Relaxed surfaces of Sc4C3 (I-43d)

Miller indices refer to the conventional cell with roughly a = 7.2 Å. A slab's termination, or an adsorbate's site, needn't be the most stable one. Unless it was free, the lattice is the bulk crystal's, which may come from another functional.

A (100) slab (18 C and 24 Sc atoms), relaxed in r2SCAN+rVV10 with the first 17 atoms held:
42
Lattice="7.1826 0 0 0 7.1826 0 0 0 25.1349" pbc="T T F"
Sc 0.359 0.359 10.502
Sc 6.824 3.233 10.502
C 0 5.387 11.041
Sc 2.154 5.028 11.58
Sc 5.028 5.746 11.58
C 2.693 0 11.939
C 4.489 3.591 11.939
Sc 5.028 1.437 12.298
Sc 2.154 2.154 12.298
C 0 1.796 12.837
Sc 6.824 3.95 13.376
Sc 0.359 6.824 13.376
C 1.796 4.489 13.735
C 5.387 6.285 13.735
Sc 3.95 3.95 14.094
Sc 3.233 6.824 14.094
C 3.591 1.796 14.633
Sc 5.74 1.624 8.009
C 3.591 1.796 7.965
Sc 1.442 1.968 8.009
C 6.769 3.624 8.335
C 0.414 7.15 8.335
Sc 1.439 5.17 8.629
Sc 5.744 5.604 8.629
C 3.591 5.387 9.475
Sc 3.338 0.377 9.719
Sc 3.845 3.214 9.719
C 5.413 1.021 10.204
C 1.77 2.571 10.204
Sc 5.754 1.508 15.174
Sc 1.429 2.083 15.174
C 6.508 3.644 15.584
C 0.675 7.13 15.584
Sc 1.442 5.065 15.847
Sc 5.741 5.709 15.847
C 3.591 5.387 16.299
Sc 3.435 0.353 17.042
Sc 3.747 3.238 17.042
C 5.439 1.376 17.381
C 1.743 2.215 17.381
Sc 0.265 0.424 17.644
Sc 6.918 3.167 17.644

A (310) slab (30 C and 40 Sc atoms), relaxed in r2SCAN+rVV10 with the first 22 atoms held:
70
Lattice="7.1826 0 0 -3.5913 11.3567 0 0 0 25.9158" pbc="T T F"
Sc 3.233 5.451 10.971
Sc 1.437 11.13 10.971
C 5.387 1.987 11.141
C 3.591 10.505 11.141
Sc 0.359 6.132 11.198
Sc -1.437 10.903 11.652
C 2.693 7.382 11.993
Sc 5.746 3.861 12.334
C 1.796 1.42 12.844
C 3.591 4.259 12.844
Sc 0.359 8.632 12.787
Sc 1.437 3.634 13.014
Sc 3.233 9.312 13.014
C 0.898 10.789 13.128
Sc 6.824 0.909 13.242
Sc 5.028 6.587 13.242
C 0 5.962 13.412
C -1.796 8.801 13.412
Sc 3.95 1.59 13.469
Sc 2.154 6.36 13.923
C -0.898 2.839 14.264
Sc -1.437 10.675 14.605
Sc 2.067 1.796 7.873
Sc 3.904 6.823 8.065
Sc 5.199 1.389 8.395
C 0.038 2.427 8.383
C -2.221 8.722 8.421
Sc -0.208 7.312 8.485
C 3.511 3.337 8.68
C 1.749 10.652 8.713
Sc 1.5 4.397 8.755
Sc -0.372 10.14 8.756
Sc -3.273 10.642 8.9
C 1.926 6.583 8.988
Sc 5.62 3.966 9.334
C 2.398 0.589 9.646
C -1.575 6.178 9.619
Sc 2.125 8.511 10.056
Sc 0.371 1.86 10.517
C 0.003 8.785 10.576
Sc 3.218 2.48 10.725
Sc -2.117 8.136 10.666
C 1.091 4.014 10.887
C 5.395 5.63 10.936
Sc 3.947 4.114 15.064
C 3.627 11.162 15.123
C 1.77 8.185 15.235
Sc -0.39 4.733 15.272
Sc 1.518 10.445 15.301
C 4.618 6.215 15.377
Sc 1.403 2.009 15.499
Sc -0.4 7.747 15.564
C 3.571 1.423 15.652
Sc 3.948 8.345 15.775
C 1.771 4.239 15.974
Sc 5.663 1.745 16.224
C -1.193 9.667 16.648
Sc 1.969 6.201 17.052
C 5.358 3.698 17.206
Sc -3.263 10.998 17.369
Sc 3.246 0.151 17.481
Sc 5.004 5.858 17.529
C 1.764 10.946 17.518
Sc 3.167 3.101 17.627
C -0.13 6.848 17.604
C 1.31 1.683 17.709
Sc 1.607 8.852 17.843
C 3.623 7.856 17.898
Sc 0.251 3.591 18.012
Sc -1.539 8.447 18.411

A (211) slab (24 C and 32 Sc atoms), relaxed in r2SCAN+rVV10 with the first 22 atoms held:
56
Lattice="6.2203 0 0 0 10.1577 0 0 0 26.0419" pbc="T T F"
C 0.518 0.635 11.042
C 3.629 4.444 11.042
Sc 1.866 5.586 11.848
C 5.702 6.983 11.775
C 2.592 8.253 11.775
Sc 4.976 9.65 11.848
C 3.629 1.27 12.141
C 0.518 3.809 12.141
Sc 1.866 0 12.727
Sc 4.976 5.079 12.727
Sc 6.013 2.032 13.315
Sc 2.903 3.047 13.315
Sc 0.621 7.618 13.608
Sc 3.732 7.618 13.608
C 2.592 5.714 13.974
C 5.702 9.523 13.974
C 1.555 1.905 14.707
C 4.665 3.174 14.707
Sc 3.94 0.507 14.781
Sc 0.83 4.571 14.781
C 5.702 6.349 15.074
C 2.592 8.888 15.074
Sc 2.083 1.647 7.541
Sc 5.193 3.432 7.541
Sc 5.995 7.38 7.898
Sc 2.884 7.857 7.898
C 4.673 5.631 8.164
C 1.562 9.605 8.164
C 3.803 2.053 8.733
C 0.693 3.026 8.733
Sc 5.923 0.458 8.891
Sc 2.813 4.621 8.891
C 1.545 6.491 9.146
C 4.655 8.746 9.146
Sc 2.952 0.001 9.833
Sc 6.062 5.078 9.833
Sc 3.945 7.054 10.445
Sc 0.834 8.182 10.445
Sc 1.686 2.52 10.714
Sc 4.796 2.559 10.714
Sc 0.818 0.051 15.666
Sc 3.928 5.028 15.666
Sc 1.887 7.044 16.234
Sc 4.997 8.193 16.234
Sc 2.726 2.527 16.776
Sc 5.837 2.552 16.776
C 4.65 0.459 16.887
C 1.539 4.62 16.887
C 3.749 6.907 17.485
C 0.639 8.33 17.485
Sc 5.843 5.745 17.65
Sc 2.732 9.492 17.65
C 1.4 1.07 17.702
C 4.511 4.009 17.702
Sc 2.942 5.173 18.491
Sc 6.053 10.063 18.491

A (332) slab (42 C and 56 Sc atoms), relaxed in r2SCAN+rVV10 with the first 34 atoms held:
98
Lattice="10.1577 0 0 0 11.911 0 0 0 25.6186" pbc="T T F"
C 1.905 2.436 10.857
C 8.253 8.392 10.857
C 9.523 0.271 11.24
C 0.635 6.226 11.24
Sc 4.571 1.841 11.278
Sc 5.586 7.797 11.278
Sc 2.539 4.331 11.891
Sc 7.618 10.286 11.891
Sc 0 2.274 12.043
Sc 7.111 3.465 12.044
Sc 0 8.229 12.043
Sc 3.047 9.421 12.044
C 6.349 0.812 12.197
C 3.809 6.768 12.197
C 6.983 5.685 12.388
C 3.174 11.64 12.388
C 4.444 3.519 12.771
Sc 9.65 5.09 12.81
C 5.714 9.475 12.771
Sc 0.507 11.045 12.81
Sc 2.539 1.624 13.422
Sc 7.618 7.579 13.422
Sc 8.126 0.758 13.575
Sc 5.079 5.522 13.575
Sc 2.032 6.714 13.575
Sc 5.079 11.478 13.575
C 1.27 4.061 13.728
C 8.888 10.016 13.728
C 8.253 2.978 13.92
C 1.905 8.933 13.92
C 0.635 0.812 14.303
Sc 5.586 2.383 14.341
C 9.523 6.768 14.303
Sc 4.571 8.338 14.341
Sc 1.885 5.579 7.56
Sc 8.273 11.534 7.56
C 9.828 4.352 7.881
C 0.33 10.307 7.881
C 7.954 1.678 7.996
C 2.203 7.634 7.996
C 9.746 5.654 8.081
C 0.411 11.61 8.081
Sc 5.73 1.234 8.323
Sc 4.427 7.189 8.323
Sc 10.023 2.016 8.433
Sc 0.135 7.971 8.433
Sc 7.621 3.793 8.689
Sc 2.537 9.749 8.689
Sc 3.163 2.82 9.048
Sc 6.994 8.775 9.048
C 3.857 0.54 9.272
C 6.3 6.496 9.272
C 3.035 5.069 9.367
C 7.123 11.024 9.367
C 5.728 2.944 9.714
C 4.43 8.899 9.714
Sc 0.598 4.457 9.939
Sc 9.56 10.412 9.939
Sc 7.7 1.107 10.334
Sc 2.458 7.063 10.334
Sc 5.086 4.983 10.365
Sc 5.071 10.939 10.365
Sc 2.016 0.261 10.451
Sc 8.142 6.217 10.451
C 8.859 3.492 10.641
C 1.299 9.447 10.641
Sc 7.611 4.939 14.922
Sc 2.547 10.894 14.922
Sc 10.113 2.831 15.075
Sc 3.036 4.023 15.116
Sc 0.045 8.787 15.075
Sc 7.122 9.978 15.116
C 6.972 0.331 15.546
C 3.69 1.437 15.464
C 3.186 6.287 15.546
C 6.468 7.393 15.464
C 5.623 4.014 15.793
Sc 0.487 5.62 15.803
C 4.535 9.969 15.793
Sc 9.671 11.576 15.803
Sc 7.609 2.479 16.459
Sc 2.548 8.435 16.459
Sc 5.007 0.05 16.608
C 8.918 4.476 16.585
Sc 5.151 6.005 16.608
C 1.24 10.431 16.585
Sc 1.757 1.291 16.737
Sc 8.401 7.246 16.737
C 1.875 3.638 17.078
C 8.283 9.593 17.078
C 9.487 1.441 17.222
C 0.671 7.397 17.222
Sc 4.424 2.998 17.321
Sc 5.734 8.953 17.321
Sc 2.439 5.759 17.733
Sc 7.719 11.714 17.733
Sc 10.041 3.397 18.05
Sc 0.116 9.353 18.05
